Relaxed surfaces of Hf2ZrB5Pb (P-6m2)

Miller indices refer to the conventional cell with roughly a = 3.2 Å, c = 25.9 Å. A slab's termination, or an adsorbate's site, needn't be the most stable one. Unless it was free, the lattice is the bulk crystal's, which may come from another functional.

A (0001) slab (10 B, 4 Hf, 2 Pb and 2 Zr atoms), relaxed in r2SCAN:
18
Lattice="3.1788 0 0 -1.5894 2.7529 0 0 0 37.5709" pbc="T T F"
Pb 0 1.835 7.418
Zr 0 0 10.163
B 1.589 0.918 11.866
B 0 1.835 11.873
Hf 0 0 13.594
B 1.589 0.918 15.328
B 0 1.835 15.33
Hf 0 0 17.065
B 1.589 0.918 18.785
B 0 1.835 18.785
Hf 0 0 20.506
B 1.589 0.918 22.243
B 0 1.835 22.241
Hf 0 0 23.977
B 1.589 0.918 25.705
B 0 1.835 25.698
Zr 0 0 27.408
Pb 0 1.835 30.153

A (10-14) slab (50 B, 20 Hf, 10 Pb and 10 Zr atoms), relaxed in r2SCAN with the first 30 atoms held:
90
Lattice="3.1788 0 0 0 28.1616 0 0 0 27.5027" pbc="T T F"
B 0 1.746 11.557
Pb 1.589 10.028 12.084
B 0 22.109 12.232
B 1.589 1.388 12.401
Hf 1.589 20.155 12.398
B 0 18.212 12.57
Hf 0 27.593 12.567
Zr 1.589 6.856 12.731
B 1.589 25.65 12.739
B 0 4.926 12.908
Pb 1.589 13.11 13.393
B 1.589 17.849 13.413
Zr 0 15.923 13.592
B 0 25.291 13.583
B 1.589 4.571 13.754
Hf 1.589 23.348 13.755
Hf 0 2.625 13.924
B 0 21.392 13.921
B 1.589 0.67 14.09
Pb 0 8.952 14.618
B 1.589 21.033 14.765
B 0 0.312 14.935
Hf 0 19.078 14.932
B 1.589 17.136 15.104
Hf 1.589 26.517 15.101
Zr 0 5.78 15.264
B 0 24.573 15.273
B 1.589 3.85 15.441
Pb 0 12.034 15.927
B 0 16.773 15.947
Zr 1.589 8.628 7.427
Hf 0 1.447 7.627
Pb 1.589 15.385 7.82
B 0 20.216 7.826
B 1.589 27.86 7.819
B 0 7.002 7.952
B 1.589 20.04 8.298
Zr 0 18.033 8.535
B 0 27.404 8.487
B 1.589 6.623 8.674
Hf 1.589 25.47 8.743
Pb 0 11.016 8.776
Hf 0 4.737 8.922
B 1.589 2.775 9.037
B 0 23.669 8.994
B 1.589 23.234 9.694
B 0 2.421 9.868
Hf 0 21.296 9.873
B 1.589 19.299 10.033
Hf 1.589 0.505 10.095
Zr 0 7.962 10.173
B 0 26.699 10.218
B 1.589 5.999 10.384
Pb 0 14.19 10.491
B 0 18.936 10.868
Zr 1.589 17.005 11.031
B 1.589 26.347 11.054
B 0 5.639 11.206
Hf 0 24.43 11.28
Hf 1.589 3.683 11.391
B 1.589 22.489 11.407
B 1.589 24.201 16.101
Zr 1.589 14.858 16.204
Hf 0 22.267 16.225
B 0 3.501 16.281
Hf 1.589 1.538 16.392
B 1.589 20.347 16.447
B 0 27.767 16.627
B 0 20.001 17.286
Hf 1.589 18.028 17.409
Pb 1.589 7.796 17.515
B 1.589 27.406 17.466
Hf 0 25.404 17.634
B 0 16.131 17.667
B 1.589 23.463 17.81
Zr 1.589 4.64 17.853
B 0 2.762 17.986
B 1.589 15.796 18.5
B 0 23.033 18.513
B 1.589 2.33 18.654
Pb 1.589 11.11 18.796
Zr 0 13.909 18.754
Hf 1.589 21.24 18.765
Hf 0 0.572 18.926
B 0 19.299 19.017
B 1.589 26.706 19.227
B 1.589 18.859 19.686
B 0 26.513 19.689
Hf 0 17.101 19.906
Pb 0 6.362 20.155

A (10-14) slab (50 B, 20 Hf, 10 Pb and 10 Zr atoms), relaxed in r2SCAN with the first 31 atoms held:
90
Lattice="3.1788 0 0 0 28.1616 0 0 0 27.5081" pbc="T T F"
Pb 0 8.952 11.921
B 1.589 21.033 12.068
B 0 0.312 12.238
Hf 0 19.078 12.235
B 1.589 17.136 12.407
Hf 1.589 26.517 12.404
Zr 0 5.78 12.567
B 0 24.573 12.576
B 1.589 3.85 12.744
Pb 0 12.034 13.23
B 0 16.773 13.25
Zr 1.589 14.847 13.429
B 1.589 24.215 13.42
B 0 3.495 13.591
Hf 0 22.271 13.592
Hf 1.589 1.548 13.761
B 1.589 20.316 13.758
B 0 27.755 13.927
Pb 1.589 7.875 14.455
B 0 19.956 14.602
Hf 1.589 18.002 14.769
B 1.589 27.397 14.772
B 0 16.059 14.941
Hf 0 25.441 14.938
Zr 1.589 4.703 15.101
B 1.589 23.497 15.109
B 0 2.773 15.278
Pb 1.589 10.957 15.764
B 1.589 15.696 15.784
Zr 0 13.77 15.962
B 0 23.138 15.954
Zr 0 7.506 7.222
B 1.589 5.933 7.815
Pb 0 14.574 7.778
B 0 26.521 7.829
Zr 1.589 17.288 8.265
B 1.589 26.323 8.284
B 0 18.937 8.362
B 0 5.551 8.531
Pb 1.589 9.896 8.584
Hf 0 24.289 8.579
Hf 1.589 3.615 8.753
B 1.589 22.554 8.855
B 0 1.819 9.002
B 0 22.102 9.52
B 1.589 1.407 9.707
Hf 1.589 20.174 9.67
B 0 18.238 9.941
Hf 0 27.63 9.877
Zr 1.589 6.886 10.022
B 1.589 25.634 10.042
B 0 4.9 10.214
Pb 1.589 13.087 10.341
B 1.589 17.853 10.731
Zr 0 15.937 10.867
B 0 25.271 10.88
B 1.589 4.561 11.053
Hf 1.589 23.345 11.119
B 0 21.381 11.228
Hf 0 2.625 11.292
B 1.589 0.678 11.413
B 1.589 2.407 16.126
Hf 1.589 21.214 16.12
Hf 0 0.453 16.232
B 0 19.269 16.296
B 1.589 26.69 16.457
B 1.589 18.9 17.12
Hf 0 16.961 17.247
Pb 0 6.673 17.347
B 0 26.327 17.291
Hf 1.589 24.354 17.415
B 1.589 15.025 17.458
B 0 22.442 17.645
Zr 0 3.514 17.711
B 1.589 1.629 17.847
B 0 14.711 18.268
B 0 1.168 18.517
Pb 0 9.884 18.512
B 1.589 22.078 18.476
Hf 0 20.115 18.601
Zr 1.589 12.811 18.743
B 1.589 18.203 18.849
Hf 1.589 27.544 18.772
B 0 25.612 19.027
B 0 17.785 19.521
B 1.589 25.167 19.697
Hf 1.589 15.928 19.818
B 0 14.144 19.907
Hf 0 23.404 19.882
Pb 1.589 5.273 19.988

A (10-13) slab (40 B, 16 Hf, 8 Pb and 8 Zr atoms), relaxed in r2SCAN with the first 29 atoms held:
72
Lattice="3.1788 0 0 1.5894 27.2034 0 0 0 25.3168" pbc="T T F"
B 3.179 21.96 10.647
Zr 1.589 7.376 10.816
Zr 3.179 16.484 10.829
Pb 1.589 13.665 10.893
B 1.589 1.901 10.997
B 3.179 5.471 11.172
Hf 1.589 27.172 11.345
B 1.589 21.681 11.521
B 3.179 25.253 11.697
Hf 3.179 19.75 11.869
B 1.589 5.197 12.048
B 1.589 17.832 12.221
Hf 3.179 3.274 12.398
Pb 3.179 9.638 12.5
B 1.589 24.975 12.571
B 1.589 1.343 12.746
Hf 3.179 23.056 12.922
B 3.179 17.549 13.094
B 1.589 21.124 13.27
Zr 3.179 6.54 13.439
Pb 3.179 12.829 13.516
Zr 1.589 15.648 13.452
B 3.179 1.065 13.62
B 1.589 4.635 13.795
Hf 3.179 26.337 13.968
B 3.179 20.845 14.144
B 1.589 24.418 14.32
Hf 1.589 18.915 14.492
B 3.179 4.361 14.67
B 1.589 2.819 7.827
Hf 3.179 24.628 7.804
Zr 3.179 7.91 8.043
Pb 3.179 14.791 7.982
B 3.179 19.236 8.024
Zr 1.589 17.57 8.107
B 1.589 22.929 8.159
B 3.179 2.675 8.32
B 1.589 6.329 8.669
Hf 1.589 0.722 8.793
B 3.179 22.532 8.865
B 1.589 26.045 9.103
Hf 1.589 20.614 9.212
B 3.179 6.01 9.426
Pb 1.589 10.36 9.374
B 3.179 18.696 9.67
Hf 1.589 4.108 9.773
B 3.179 25.759 9.957
B 3.179 2.163 10.126
Hf 1.589 23.895 10.367
B 1.589 18.386 10.488
B 3.179 17.013 14.838
Hf 1.589 2.422 14.949
B 3.179 24.138 15.19
B 3.179 0.547 15.354
Pb 1.589 8.725 15.42
Hf 1.589 22.181 15.56
B 1.589 16.768 15.676
B 3.179 20.264 15.932
Zr 1.589 5.613 16.134
B 1.589 0.265 16.206
Pb 1.589 11.992 16.294
Zr 3.179 14.926 16.316
B 3.179 3.749 16.448
Hf 1.589 25.577 16.524
B 1.589 19.922 16.66
B 3.179 23.629 17.002
Hf 3.179 18.112 17.115
B 1.589 3.37 17.158
B 1.589 16.34 17.361
Hf 3.179 1.659 17.515
B 1.589 23.476 17.492
Pb 3.179 7.635 18.177

A (10-10) slab (40 B, 16 Hf, 8 Pb and 8 Zr atoms), relaxed in r2SCAN with the first 30 atoms held:
72
Lattice="3.1788 0 0 0 25.9195 0 0 0 26.0117" pbc="T T F"
B 0 0 11.171
B 0 3.457 11.171
B 0 6.911 11.171
Pb 0 11.285 11.171
Pb 0 14.634 11.171
B 0 19.008 11.171
B 0 22.463 11.171
B 1.589 0 12.088
B 1.589 3.457 12.088
B 1.589 6.916 12.088
B 1.589 19.004 12.088
B 1.589 22.462 12.088
Hf 0 1.722 13.006
Hf 0 5.191 13.006
Zr 0 8.619 13.006
Zr 0 17.301 13.006
Hf 0 20.729 13.006
Hf 0 24.198 13.006
B 1.589 0 13.923
B 1.589 3.457 13.923
B 1.589 6.911 13.923
Pb 1.589 11.285 13.923
Pb 1.589 14.634 13.923
B 1.589 19.008 13.923
B 1.589 22.463 13.923
B 0 0 14.841
B 0 3.457 14.841
B 0 6.916 14.841
B 0 19.004 14.841
B 0 22.462 14.841
Zr 0 17.522 7.498
Hf 0 5.148 7.635
Hf 0 24.194 7.645
Pb 1.589 14.811 7.996
Pb 1.589 11.441 8.286
B 1.589 3.602 8.512
B 1.589 6.728 8.512
B 1.589 18.881 8.528
B 1.589 22.631 8.509
B 1.589 25.754 8.511
B 0 3.467 9.326
B 0 6.859 9.311
B 0 18.996 9.34
B 0 22.485 9.32
B 0 25.892 9.323
Hf 1.589 1.722 10.215
Zr 1.589 8.555 10.165
Hf 1.589 20.743 10.226
Zr 1.589 17.248 10.283
Hf 1.589 5.175 10.351
Hf 1.589 24.192 10.353
Hf 1.589 1.725 15.659
Zr 1.589 8.685 15.733
Hf 1.589 20.745 15.662
Hf 1.589 5.168 15.78
Zr 1.589 17.354 15.849
Hf 1.589 24.198 15.794
B 0 0.026 16.688
B 0 3.434 16.69
B 0 6.904 16.659
B 0 19.066 16.7
B 0 22.456 16.688
Pb 0 14.626 16.855
Pb 0 11.158 17.28
B 1.589 0.163 17.499
B 1.589 3.289 17.5
B 1.589 7.023 17.475
B 1.589 19.204 17.501
B 1.589 22.325 17.499
Hf 0 1.725 18.365
Hf 0 20.771 18.376
Zr 0 8.325 18.522

A (10-11) slab (40 B, 16 Hf, 8 Pb and 8 Zr atoms), relaxed in r2SCAN with the first 26 atoms held:
72
Lattice="3.1788 0 0 1.5894 26.0652 0 0 0 25.8527" pbc="T T F"
Hf 3.179 4.58 10.968
B 3.179 21.949 10.967
Zr 3.179 7.989 11.33
B 3.179 25.387 11.332
B 1.589 18.413 11.514
B 1.589 2.759 11.697
B 1.589 21.852 11.879
B 1.589 6.194 12.062
Zr 3.179 16.622 12.247
B 1.589 25.29 12.245
Pb 1.589 10.544 12.524
B 3.179 2.663 12.61
Hf 3.179 20.031 12.609
Pb 1.589 13.874 12.878
B 3.179 6.102 12.975
Hf 3.179 23.481 12.975
Hf 1.589 0.84 13.339
B 1.589 18.223 13.34
Hf 1.589 4.289 13.705
B 1.589 21.659 13.705
Zr 1.589 7.698 14.067
B 1.589 25.096 14.07
B 3.179 18.122 14.252
B 3.179 2.468 14.435
B 3.179 21.561 14.617
B 3.179 5.904 14.8
Hf 3.179 24.036 7.642
B 3.179 6.548 7.652
Hf 1.589 1.388 7.997
Hf 1.589 4.895 8.247
B 1.589 18.696 8.241
B 1.589 22.399 8.332
Zr 1.589 8.094 8.453
B 1.589 25.677 8.634
B 3.179 18.67 8.735
B 3.179 3.024 8.976
B 3.179 22.187 9.119
B 3.179 6.446 9.393
Pb 3.179 10.733 9.415
B 3.179 25.572 9.53
Zr 1.589 16.811 9.552
B 1.589 2.941 9.874
Pb 3.179 14.083 9.864
Hf 1.589 20.373 9.85
B 1.589 6.374 10.264
Hf 1.589 23.801 10.3
Hf 3.179 1.129 10.625
B 3.179 18.496 10.604
Zr 1.589 16.324 15.033
B 3.179 24.974 14.972
Hf 1.589 19.718 15.284
B 1.589 2.403 15.357
Pb 3.179 10.164 15.594
B 1.589 5.838 15.653
Hf 1.589 23.117 15.709
Pb 3.179 13.59 15.92
Hf 3.179 0.554 16.026
B 3.179 17.964 16.079
Hf 3.179 4.091 16.483
B 3.179 21.337 16.46
B 3.179 24.763 16.849
Zr 3.179 7.272 16.995
B 1.589 17.89 16.961
B 1.589 2.196 17.243
B 1.589 21.142 17.249
B 1.589 5.652 17.369
B 1.589 24.733 17.373
B 3.179 2.087 17.738
Zr 3.179 16.211 17.825
Hf 3.179 19.518 17.96
Pb 1.589 9.947 18.469
Pb 1.589 13.533 18.821

A (10-12) slab (40 B, 16 Hf, 8 Pb and 8 Zr atoms), relaxed in r2SCAN with the first 27 atoms held:
72
Lattice="3.1788 0 0 0 26.4978 0 0 0 25.4026" pbc="T T F"
B 1.589 18.402 10.733
B 0 5.998 10.912
Hf 0 23.67 10.914
B 1.589 2.428 11.092
B 1.589 21.782 11.451
Hf 0 0.54 11.629
B 0 18.207 11.63
B 1.589 5.812 11.811
Pb 0 10.276 11.821
Zr 1.589 16.351 12.173
B 1.589 25.163 12.169
Hf 0 3.933 12.35
B 0 21.591 12.348
Pb 0 13.552 12.517
B 1.589 2.047 12.887
Hf 1.589 19.704 12.886
Zr 0 7.287 13.062
B 0 24.972 13.067
B 0 17.83 13.426
B 1.589 5.426 13.605
Hf 1.589 23.098 13.606
B 0 1.856 13.785
B 0 21.21 14.144
B 1.589 17.635 14.322
Hf 1.589 26.466 14.322
B 0 5.24 14.504
Pb 1.589 9.704 14.514
Zr 0 8.209 7.624
Hf 1.589 20.804 7.637
B 0 25.943 7.849
B 1.589 3.118 7.868
B 0 19.113 8.154
Hf 1.589 24.27 8.244
B 0 2.989 8.34
B 1.589 6.665 8.364
Pb 1.589 10.774 8.631
B 0 22.341 8.784
Hf 1.589 0.966 8.863
B 1.589 18.803 8.892
B 0 6.405 9.135
Pb 1.589 14.193 9.535
Zr 0 16.991 9.471
B 0 25.689 9.559
Hf 1.589 4.554 9.687
B 1.589 22.146 9.664
B 0 2.59 10.177
Hf 0 20.3 10.257
Zr 1.589 7.92 10.407
B 1.589 25.508 10.418
Zr 0 15.718 14.828
B 0 24.627 14.817
Hf 1.589 3.336 14.977
B 1.589 21.045 15.057
B 0 1.486 15.57
Pb 1.589 12.969 15.616
Hf 0 19.078 15.556
B 1.589 24.447 15.677
Zr 1.589 6.649 15.824
B 1.589 17.226 16.109
B 0 4.811 16.328
B 1.589 1.294 16.449
Hf 0 22.672 16.373
B 0 16.947 16.881
B 1.589 20.646 16.899
Hf 0 25.862 16.992
B 1.589 4.506 17.081
Pb 0 9.1 17.375
B 0 20.521 17.368
B 1.589 24.19 17.385
Hf 0 2.827 17.597
Zr 1.589 15.428 17.67
Pb 0 12.598 18.517
